Relaxed surfaces of NbNO2F6 (Cmmm)

Miller indices refer to the conventional cell with roughly a = 7.3 Å, b = 6.8 Å, c = 5.6 Å. A slab's termination, or an adsorbate's site, needn't be the most stable one. Unless it was free, the lattice is the bulk crystal's, which may come from another functional.

A (100) slab (18 F, 3 N, 3 Nb and 6 O atoms), relaxed in r2SCAN+rVV10:
30
Lattice="5.5666 0 0 0 6.7885 0 0 0 25.4366" pbc="T T F"
F 0 0 7.367
O 2.783 3.394 8.217
Nb 0 0 9.243
F 1.352 1.351 9.278
F 4.214 1.351 9.278
N 2.783 3.394 9.331
F 1.352 5.438 9.278
F 4.214 5.438 9.278
O 2.783 3.394 10.444
F 0 3.394 10.822
F 0 0 11.146
O 2.783 0 11.604
N 2.783 0 12.718
F 1.371 2.069 12.718
F 4.196 2.069 12.718
Nb 0 3.394 12.718
F 1.371 4.719 12.718
F 4.196 4.719 12.718
O 2.783 0 13.832
F 0 0 14.291
F 0 3.394 14.615
O 2.783 3.394 14.992
N 2.783 3.394 16.105
Nb 0 0 16.194
F 1.352 1.351 16.159
F 4.214 1.351 16.159
F 1.352 5.438 16.159
F 4.214 5.438 16.159
O 2.783 3.394 17.22
F 0 0 18.07

A (101) slab (36 F, 6 N, 6 Nb and 12 O atoms), relaxed in r2SCAN+rVV10:
60
Lattice="6.7885 0 0 0 8.8408 0 0 0 27.9768" pbc="T T F"
F 1.351 3.249 7.224
F 5.438 3.249 7.224
F 0 5.595 7.602
O 0 8.472 7.85
Nb 0 3.821 8.373
N 0 7.827 8.762
F 0 2.189 9.342
F 3.394 2.335 9.426
F 1.327 4.511 9.617
F 5.461 4.511 9.617
F 2.081 8.77 9.574
F 4.707 8.77 9.574
O 0 7.167 9.658
O 3.394 6.158 10.065
Nb 3.394 0.877 10.607
N 3.394 5.267 10.734
O 3.394 4.387 11.417
F 2.043 1.734 11.642
F 4.746 1.734 11.642
F 1.332 6.2 11.911
F 5.456 6.2 11.911
F 3.394 8.302 11.877
F 0 8.534 11.876
O 0 3.473 12.048
N 0 2.649 12.798
Nb 0 7.009 13.01
O 0 1.824 13.547
F 3.394 5.868 13.849
F 2.07 3.524 13.865
F 4.719 3.524 13.865
F 0 5.484 14.128
F 1.324 7.829 14.111
F 5.464 7.829 14.111
O 3.394 0.688 14.43
Nb 3.394 4.344 14.967
N 3.394 8.704 15.179
O 3.394 7.879 15.929
F 3.394 2.819 16.101
F 0 3.05 16.1
F 2.062 5.152 16.065
F 4.726 5.152 16.065
F 1.352 0.778 16.335
F 5.437 0.778 16.335
O 0 6.965 16.56
N 0 6.086 17.242
Nb 0 1.635 17.37
O 0 5.195 17.911
O 3.394 4.185 18.319
F 1.313 2.582 18.403
F 5.476 2.582 18.403
F 2.067 6.841 18.36
F 4.721 6.841 18.36
F 0 0.177 18.551
F 3.394 0.323 18.635
N 3.394 3.526 19.215
Nb 3.394 7.532 19.604
O 3.394 2.88 20.127
F 3.394 5.758 20.375
F 2.044 8.104 20.752
F 4.745 8.104 20.752
